Relaxed surfaces of CuNb4Te2Se6 (C2/m)

Miller indices refer to the conventional cell with roughly a = 27.6 Å, b = 3.6 Å, c = 6.1 Å, beta = 101.5°. A slab's termination, or an adsorbate's site, needn't be the most stable one. Unless it was free, the lattice is the bulk crystal's, which may come from another functional.

A (100) slab with OH added as an adsorbate (Cu4HNb16OSe24Te8), relaxed in RPBE with the first 36 atoms held:
54
Lattice="7.0877 0 0 0 12.2107 0 0 0 24.999" pbc="T T F"
Te 0 2.885 6.018
Te 3.544 2.885 6.018
Te 0 8.99 6.018
Te 3.544 8.99 6.018
Se 1.772 5.957 6.372
Se 5.316 5.957 6.372
Se 1.772 12.062 6.372
Se 5.316 12.062 6.372
Nb 0 0.91 8.013
Nb 3.544 0.91 8.013
Nb 1.772 3.872 7.983
Nb 5.316 3.872 7.983
Nb 0 7.015 8.013
Nb 3.544 7.015 8.013
Nb 1.772 9.977 7.983
Nb 5.316 9.977 7.983
Se 0 2.954 9.654
Se 3.544 2.954 9.654
Se 1.772 5.922 9.659
Se 5.316 5.922 9.659
Se 0 9.06 9.654
Se 3.544 9.06 9.654
Se 1.772 12.027 9.659
Se 5.316 12.027 9.659
Cu 0 0.906 11.25
Cu 3.544 0.906 11.25
Cu 0 7.012 11.25
Cu 3.544 7.012 11.25
Se 1.772 1.996 12.84
Se 5.316 1.996 12.84
Se 0 4.964 12.845
Se 3.544 4.964 12.845
Se 1.772 8.102 12.84
Se 5.316 8.102 12.84
Se 0 11.069 12.845
Se 3.544 11.069 12.845
Nb 3.544 0.897 14.502
Nb -0.001 1.039 14.471
Nb 1.724 4.029 14.517
Nb 5.363 4.028 14.517
Nb 0 7.008 14.497
Nb 3.544 7.04 14.488
Nb 1.905 10.069 14.527
Nb 5.184 10.069 14.529
Se 1.786 1.969 16.157
Se 5.302 1.97 16.157
Se 1.777 8.023 16.162
Se 5.311 8.023 16.163
Te 0 11.132 16.174
Te 3.544 5.025 16.439
Te 0 5.027 16.504
Te 3.543 11.134 16.541
O 7.076 11.215 18.191
H 0.105 12.157 18.423

A (100) slab with OH added as an adsorbate (Cu4HNb16OSe24Te8), relaxed in RPBE with the first 36 atoms held:
54
Lattice="7.0877 0 0 0 12.2107 0 0 0 24.999" pbc="T T F"
Te 0 2.885 6.018
Te 3.544 2.885 6.018
Te 0 8.99 6.018
Te 3.544 8.99 6.018
Se 1.772 5.957 6.372
Se 5.316 5.957 6.372
Se 1.772 12.062 6.372
Se 5.316 12.062 6.372
Nb 0 0.91 8.013
Nb 3.544 0.91 8.013
Nb 1.772 3.872 7.983
Nb 5.316 3.872 7.983
Nb 0 7.015 8.013
Nb 3.544 7.015 8.013
Nb 1.772 9.977 7.983
Nb 5.316 9.977 7.983
Se 0 2.954 9.654
Se 3.544 2.954 9.654
Se 1.772 5.922 9.659
Se 5.316 5.922 9.659
Se 0 9.06 9.654
Se 3.544 9.06 9.654
Se 1.772 12.027 9.659
Se 5.316 12.027 9.659
Cu 0 0.906 11.25
Cu 3.544 0.906 11.25
Cu 0 7.012 11.25
Cu 3.544 7.012 11.25
Se 1.772 1.996 12.84
Se 5.316 1.996 12.84
Se 0 4.964 12.845
Se 3.544 4.964 12.845
Se 1.772 8.102 12.84
Se 5.316 8.102 12.84
Se 0 11.069 12.845
Se 3.544 11.069 12.845
Nb 3.544 0.936 14.487
Nb 0 6.958 14.484
Nb 3.544 7.001 14.482
Nb 1.756 10.135 14.499
Nb 5.331 10.135 14.499
Nb 0 0.846 14.569
Nb 1.874 4.099 14.603
Nb 5.214 4.099 14.603
O 0 3.034 14.759
H 0 2.986 15.748
Se 1.781 8.079 16.109
Se 5.306 8.079 16.109
Se 1.925 1.855 16.278
Se 5.162 1.855 16.278
Te 3.544 11.094 16.438
Te 0 11.091 16.514
Te 3.544 5.096 16.581
Te 0 5.256 16.651

A (100) slab with C added as an adsorbate (CCu4Nb16Se24Te8), relaxed in RPBE with the first 36 atoms held:
53
Lattice="7.0877 0 0 0 12.2107 0 0 0 24.999" pbc="T T F"
Te 0 2.885 6.018
Te 3.544 2.885 6.018
Te 0 8.99 6.018
Te 3.544 8.99 6.018
Se 1.772 5.957 6.372
Se 5.316 5.957 6.372
Se 1.772 12.062 6.372
Se 5.316 12.062 6.372
Nb 0 0.91 8.013
Nb 3.544 0.91 8.013
Nb 1.772 3.872 7.983
Nb 5.316 3.872 7.983
Nb 0 7.015 8.013
Nb 3.544 7.015 8.013
Nb 1.772 9.977 7.983
Nb 5.316 9.977 7.983
Se 0 2.954 9.654
Se 3.544 2.954 9.654
Se 1.772 5.922 9.659
Se 5.316 5.922 9.659
Se 0 9.06 9.654
Se 3.544 9.06 9.654
Se 1.772 12.027 9.659
Se 5.316 12.027 9.659
Cu 0 0.906 11.25
Cu 3.544 0.906 11.25
Cu 0 7.012 11.25
Cu 3.544 7.012 11.25
Se 1.772 1.996 12.84
Se 5.316 1.996 12.84
Se 0 4.964 12.845
Se 3.544 4.964 12.845
Se 1.772 8.102 12.84
Se 5.316 8.102 12.84
Se 0 11.069 12.845
Se 3.544 11.069 12.845
Nb 3.565 0.909 14.487
Nb 7.066 0.909 14.487
Nb 1.772 4.045 14.514
Nb 5.316 4.057 14.518
Nb 0.028 7.05 14.506
Nb 3.516 7.05 14.506
Nb 1.772 10.068 14.537
Nb 5.316 10.114 14.454
Se 1.772 1.943 16.132
Se 5.316 1.977 16.136
Se 1.772 8.044 16.182
Se 5.316 8.011 16.291
Te 0.005 5.025 16.473
Te 3.539 5.025 16.473
C 5.316 10 16.56
Te 0.062 11.157 16.592
Te 3.482 11.157 16.592

A (100) slab with C added as an adsorbate (CCu4Nb16Se24Te8), relaxed in RPBE with the first 36 atoms held:
53
Lattice="7.0877 0 0 0 12.2107 0 0 0 24.999" pbc="T T F"
Te 0 2.885 6.018
Te 3.544 2.885 6.018
Te 0 8.99 6.018
Te 3.544 8.99 6.018
Se 1.772 5.957 6.372
Se 5.316 5.957 6.372
Se 1.772 12.062 6.372
Se 5.316 12.062 6.372
Nb 0 0.91 8.013
Nb 3.544 0.91 8.013
Nb 1.772 3.872 7.983
Nb 5.316 3.872 7.983
Nb 0 7.015 8.013
Nb 3.544 7.015 8.013
Nb 1.772 9.977 7.983
Nb 5.316 9.977 7.983
Se 0 2.954 9.654
Se 3.544 2.954 9.654
Se 1.772 5.922 9.659
Se 5.316 5.922 9.659
Se 0 9.06 9.654
Se 3.544 9.06 9.654
Se 1.772 12.027 9.659
Se 5.316 12.027 9.659
Cu 0 0.906 11.25
Cu 3.544 0.906 11.25
Cu 0 7.012 11.25
Cu 3.544 7.012 11.25
Se 1.772 1.996 12.84
Se 5.316 1.996 12.84
Se 0 4.964 12.845
Se 3.544 4.964 12.845
Se 1.772 8.102 12.84
Se 5.316 8.102 12.84
Se 0 11.069 12.845
Se 3.544 11.069 12.845
Nb 0 0.917 14.453
Nb 3.544 0.876 14.515
Nb 1.742 4.042 14.531
Nb 5.346 4.042 14.531
Nb 0 7.022 14.484
Nb 3.544 7.012 14.484
Nb 1.788 10.146 14.516
Nb 5.299 10.146 14.516
Se 1.767 8.075 16.134
Se 5.32 8.075 16.134
Se 1.773 1.986 16.274
Se 5.315 1.986 16.274
Te 3.544 5.027 16.476
Te 0 5.071 16.49
Te 3.544 11.106 16.496
C 0 1.017 16.559
Te 0 11.047 16.599

A (100) slab with C added as an adsorbate (CCu4Nb16Se24Te8), relaxed in RPBE with the first 36 atoms held:
53
Lattice="7.0877 0 0 0 12.2107 0 0 0 24.999" pbc="T T F"
Te 0 2.885 6.018
Te 3.544 2.885 6.018
Te 0 8.99 6.018
Te 3.544 8.99 6.018
Se 1.772 5.957 6.372
Se 5.316 5.957 6.372
Se 1.772 12.062 6.372
Se 5.316 12.062 6.372
Nb 0 0.91 8.013
Nb 3.544 0.91 8.013
Nb 1.772 3.872 7.983
Nb 5.316 3.872 7.983
Nb 0 7.015 8.013
Nb 3.544 7.015 8.013
Nb 1.772 9.977 7.983
Nb 5.316 9.977 7.983
Se 0 2.954 9.654
Se 3.544 2.954 9.654
Se 1.772 5.922 9.659
Se 5.316 5.922 9.659
Se 0 9.06 9.654
Se 3.544 9.06 9.654
Se 1.772 12.027 9.659
Se 5.316 12.027 9.659
Cu 0 0.906 11.25
Cu 3.544 0.906 11.25
Cu 0 7.012 11.25
Cu 3.544 7.012 11.25
Se 1.772 1.996 12.84
Se 5.316 1.996 12.84
Se 0 4.964 12.845
Se 3.544 4.964 12.845
Se 1.772 8.102 12.84
Se 5.316 8.102 12.84
Se 0 11.069 12.845
Se 3.544 11.069 12.845
Nb 1.772 4.024 14.509
Nb 5.316 4.011 14.533
Nb 0.009 7.016 14.483
Nb 3.535 7.016 14.483
Nb 5.316 10.142 14.539
Nb 3.722 0.873 14.569
Nb 6.909 0.873 14.569
Nb 1.772 10.219 14.577
C 1.772 0.416 14.809
Se 5.316 8.031 16.137
Se 1.772 8.085 16.13
Se 1.772 1.955 16.183
Se 5.316 2.011 16.298
Te 0.004 5.026 16.468
Te 3.54 5.026 16.468
Te 3.613 11.069 16.578
Te 7.018 11.069 16.578

A (100) slab with H added as an adsorbate (Cu4HNb16Se24Te8), relaxed in RPBE with the first 28 atoms held:
53
Lattice="7.0877 0 0 0 12.2107 0 0 0 24.999" pbc="T T F"
Te 0 2.885 6.018
Te 3.544 2.885 6.018
Te 0 8.99 6.018
Te 3.544 8.99 6.018
Se 1.772 5.957 6.372
Se 5.316 5.957 6.372
Se 1.772 12.062 6.372
Se 5.316 12.062 6.372
Nb 0 0.91 8.013
Nb 3.544 0.91 8.013
Nb 1.772 3.872 7.983
Nb 5.316 3.872 7.983
Nb 0 7.015 8.013
Nb 3.544 7.015 8.013
Nb 1.772 9.977 7.983
Nb 5.316 9.977 7.983
Se 0 2.954 9.654
Se 3.544 2.954 9.654
Se 1.772 5.922 9.659
Se 5.316 5.922 9.659
Se 0 9.06 9.654
Se 3.544 9.06 9.654
Se 1.772 12.027 9.659
Se 5.316 12.027 9.659
Cu 0 0.906 11.25
Cu 3.544 0.906 11.25
Cu 0 7.012 11.25
Cu 3.544 7.012 11.25
Se 5.316 2.006 12.803
Se 1.772 8.116 12.816
Se 0.005 11.053 12.826
Se 3.539 11.053 12.826
Se 3.558 4.976 12.852
Se 7.074 4.976 12.852
Se 5.316 8.095 12.859
Se 1.772 1.979 12.953
Nb 3.668 0.845 14.494
Nb 6.964 0.845 14.494
Nb 5.316 3.998 14.531
Nb 1.772 4.159 14.525
Nb 0.043 7.029 14.492
Nb 3.501 7.029 14.492
Nb 1.772 10.127 14.519
Nb 5.316 10.18 14.509
Se 1.772 1.955 15.963
Se 5.316 8.072 16.113
Se 5.316 1.959 16.19
Se 1.772 8.08 16.162
Te 3.559 5.057 16.49
Te 7.072 5.057 16.49
Te 3.55 11.109 16.492
Te 7.081 11.109 16.492
H 1.772 1.931 17.46

A (100) slab with H added as an adsorbate (Cu4HNb16Se24Te8), relaxed in RPBE with the first 28 atoms held:
53
Lattice="7.0877 0 0 0 12.2107 0 0 0 24.999" pbc="T T F"
Te 0 2.885 6.018
Te 3.544 2.885 6.018
Te 0 8.99 6.018
Te 3.544 8.99 6.018
Se 1.772 5.957 6.372
Se 5.316 5.957 6.372
Se 1.772 12.062 6.372
Se 5.316 12.062 6.372
Nb 0 0.91 8.013
Nb 3.544 0.91 8.013
Nb 1.772 3.872 7.983
Nb 5.316 3.872 7.983
Nb 0 7.015 8.013
Nb 3.544 7.015 8.013
Nb 1.772 9.977 7.983
Nb 5.316 9.977 7.983
Se 0 2.954 9.654
Se 3.544 2.954 9.654
Se 1.772 5.922 9.659
Se 5.316 5.922 9.659
Se 0 9.06 9.654
Se 3.544 9.06 9.654
Se 1.772 12.027 9.659
Se 5.316 12.027 9.659
Cu 0 0.906 11.25
Cu 3.544 0.906 11.25
Cu 0 7.012 11.25
Cu 3.544 7.012 11.25
Se 1.772 2.002 12.841
Se 5.316 2.002 12.832
Se 0.005 4.97 12.829
Se 3.539 4.97 12.829
Se 5.316 8.106 12.835
Se 1.772 8.112 12.859
Se 0.01 11.075 12.881
Se 3.534 11.075 12.881
Nb 0.005 0.931 14.493
Nb 3.538 0.931 14.493
Nb 1.772 4.057 14.509
Nb 5.316 4.068 14.498
Nb 3.557 7.01 14.482
Nb 7.075 7.01 14.482
Nb 5.316 10.122 14.532
Nb 1.772 10.14 14.597
Se 1.772 1.986 16.139
Se 5.316 2 16.127
Se 1.772 7.988 16.147
Se 5.316 8.052 16.147
H 1.772 10.294 16.439
Te 3.547 5.033 16.472
Te 7.084 5.033 16.472
Te 3.648 11.209 16.51
Te 6.984 11.209 16.51

A (100) slab with H added as an adsorbate (Cu4HNb16Se24Te8), relaxed in RPBE with the first 28 atoms held:
53
Lattice="7.0877 0 0 0 12.2107 0 0 0 24.999" pbc="T T F"
Te 0 2.885 6.018
Te 3.544 2.885 6.018
Te 0 8.99 6.018
Te 3.544 8.99 6.018
Se 1.772 5.957 6.372
Se 5.316 5.957 6.372
Se 1.772 12.062 6.372
Se 5.316 12.062 6.372
Nb 0 0.91 8.013
Nb 3.544 0.91 8.013
Nb 1.772 3.872 7.983
Nb 5.316 3.872 7.983
Nb 0 7.015 8.013
Nb 3.544 7.015 8.013
Nb 1.772 9.977 7.983
Nb 5.316 9.977 7.983
Se 0 2.954 9.654
Se 3.544 2.954 9.654
Se 1.772 5.922 9.659
Se 5.316 5.922 9.659
Se 0 9.06 9.654
Se 3.544 9.06 9.654
Se 1.772 12.027 9.659
Se 5.316 12.027 9.659
Cu 0 0.906 11.25
Cu 3.544 0.906 11.25
Cu 0 7.012 11.25
Cu 3.544 7.012 11.25
Se 1.772 2.042 12.822
Se 5.316 8.116 12.836
Se 3.573 11.073 12.841
Se 7.059 11.073 12.841
Se 5.316 1.987 12.865
Se 0 4.981 12.868
Se 3.544 4.981 12.868
Se 1.772 8.121 12.85
Nb 0.045 0.909 14.511
Nb 3.499 0.909 14.511
Nb 1.772 4.051 14.535
Nb 5.316 4.054 14.529
Nb 3.561 7.04 14.495
Nb 7.071 7.04 14.495
Nb 5.316 10.127 14.539
Nb 1.772 10.186 14.525
H 1.772 12.139 14.6
Se 5.316 1.955 16.14
Se 1.772 8.091 16.132
Se 1.772 2.011 16.195
Se 5.316 8.075 16.159
Te 3.548 5.054 16.484
Te 7.084 5.054 16.484
Te 3.562 11.134 16.515
Te 7.07 11.134 16.515

A (100) slab with N added as an adsorbate (Cu4NNb16Se24Te8), relaxed in RPBE with the first 28 atoms held:
53
Lattice="7.0877 0 0 0 12.2107 0 0 0 24.999" pbc="T T F"
Te 0 2.885 6.018
Te 3.544 2.885 6.018
Te 0 8.99 6.018
Te 3.544 8.99 6.018
Se 1.772 5.957 6.372
Se 5.316 5.957 6.372
Se 1.772 12.062 6.372
Se 5.316 12.062 6.372
Nb 0 0.91 8.013
Nb 3.544 0.91 8.013
Nb 1.772 3.872 7.983
Nb 5.316 3.872 7.983
Nb 0 7.015 8.013
Nb 3.544 7.015 8.013
Nb 1.772 9.977 7.983
Nb 5.316 9.977 7.983
Se 0 2.954 9.654
Se 3.544 2.954 9.654
Se 1.772 5.922 9.659
Se 5.316 5.922 9.659
Se 0 9.06 9.654
Se 3.544 9.06 9.654
Se 1.772 12.027 9.659
Se 5.316 12.027 9.659
Cu 0 0.906 11.25
Cu 3.544 0.906 11.25
Cu 0 7.012 11.25
Cu 3.544 7.012 11.25
Se 1.772 2.025 12.838
Se 5.316 2.037 12.833
Se 1.772 8.158 12.817
Se 3.547 5.023 12.881
Se 7.085 5.023 12.881
Se 5.316 8.117 12.876
Se 0.009 11.09 12.915
Se 3.535 11.09 12.915
Nb 3.573 0.978 14.492
Nb 7.058 0.978 14.492
Nb 1.772 4.068 14.52
Nb 5.316 4.068 14.533
Nb 0.061 7.094 14.525
Nb 3.483 7.094 14.525
Nb 1.772 10.067 14.587
Nb 5.316 10.134 14.555
Se 1.772 1.996 16.149
Se 5.316 2.01 16.171
Se 5.316 7.912 16.204
Se 1.772 8.074 16.25
Te 0.014 5.048 16.483
Te 3.53 5.048 16.483
N 5.316 10.142 16.643
Te 0.094 11.271 16.581
Te 3.45 11.271 16.581
